Relaxed structures: amorphous Al90Hf10 oxide

A learned potential made each cell by melting and quenching, and DFT then relaxed it at 0 K.

A cell of the glass, with its volume free (Al36Hf4O62), relaxed in r2SCAN+rVV10:
102
Lattice="10.3162 0 0 0 10.3162 0 0 0 10.3162" pbc="T T T"
O 6.107 5.813 0.192
O 3.717 4.766 0.288
O 1.005 5.097 0.375
O 0.089 2.603 0.565
Al 2.472 6.135 0.645
Al 8.709 3.146 0.825
O 4.502 9.509 0.754
O 8.633 4.877 1.03
O 9.884 9.012 1.09
Al 3.566 0.821 1.183
Al 7.548 6.346 1.173
O 1.837 0.103 1.315
O 6.579 0.697 1.319
O 7.27 8.104 1.351
Al 4.971 5.302 1.518
Al 1.067 1.666 1.728
O 2.632 2.465 1.725
Al 10.202 5.672 1.719
Al 6.06 9.309 1.786
O 3.778 6.568 1.891
O 1.229 6.975 1.866
Al 1.121 8.886 2.077
O 8.316 2.48 2.374
Al 8.758 8.644 2.447
O 4.903 3.85 2.682
O 6.357 5.845 2.716
O 8.933 6.784 2.66
O 4.229 0.719 2.913
Al 7.351 1.142 2.932
Al 3.216 3.381 3.09
O 2.547 8.603 3.123
O 10.123 4.55 3.188
O 5.31 8.58 3.234
O 7.594 9.754 3.202
O 0.363 1.676 3.322
Al 2.693 6.803 3.335
O 2.412 4.918 3.371
O 10.257 9.238 3.426
Al 3.881 9.474 3.636
Al 9.362 2.958 3.903
Al 5.706 7.031 3.887
Al 6.175 3.832 3.97
O 6.204 1.95 4.122
Al 8.427 5.873 4.181
O 7.883 4.183 4.294
Al 10.223 0.322 4.494
O 8.665 1.328 4.648
O 1.404 6.908 4.633
O 3.119 2.561 4.656
O 4.157 6.602 4.652
Al 4.448 1.427 4.752
Hf 0.984 4.988 4.813
O 7.233 7.123 4.808
O 3.83 10.099 5.25
O 0.111 3.28 5.5
O 5.441 4.363 5.527
O 9.534 6.165 5.596
Al 0.454 7.642 5.929
Al 7.915 8.324 5.918
O 9.556 9.045 5.882
O 0.989 0.621 5.973
Al 4.028 5.417 5.995
Hf 7.174 1.205 6.064
O 2.446 4.603 6.19
O 6.716 9.537 6.348
O 5.26 1.629 6.366
O 1.838 8.549 6.539
Al 2.749 10.026 6.632
Hf 1.705 2.676 6.738
O 7.511 2.988 7.018
Al 6.099 4.089 7.218
O 3.037 1.34 7.316
Al 10.2 0.186 7.403
O 8.557 0.798 7.476
O 4.656 5.721 7.582
O 7.929 7.77 7.591
O 0.538 6.854 7.665
O 7.108 5.327 8.031
Al 4.629 1.487 8.125
O 0.269 1.91 8.06
Al 8.849 2.535 8.142
Hf 9.031 6.071 8.12
Al 6.769 9.119 8.172
Al 1.71 8.151 8.303
O 3.174 9.394 8.314
O 5.021 3.243 8.365
O 5.942 0.419 8.628
O 9.612 4.155 8.62
O 2.167 3.54 8.661
O 0.277 9.283 8.674
Al 5.788 6.251 8.801
O 5.546 8.005 8.898
Al 3.691 3.409 9.545
O 7.892 9.631 9.517
Al 0.725 3.724 9.616
Al 4.038 8.639 9.615
O 2.658 7.427 9.714
O 7.969 2.3 9.762
Al 9.325 8.701 9.813
O 3.952 1.682 9.947
O 8.963 6.947 9.896
Al 7.059 0.805 9.955
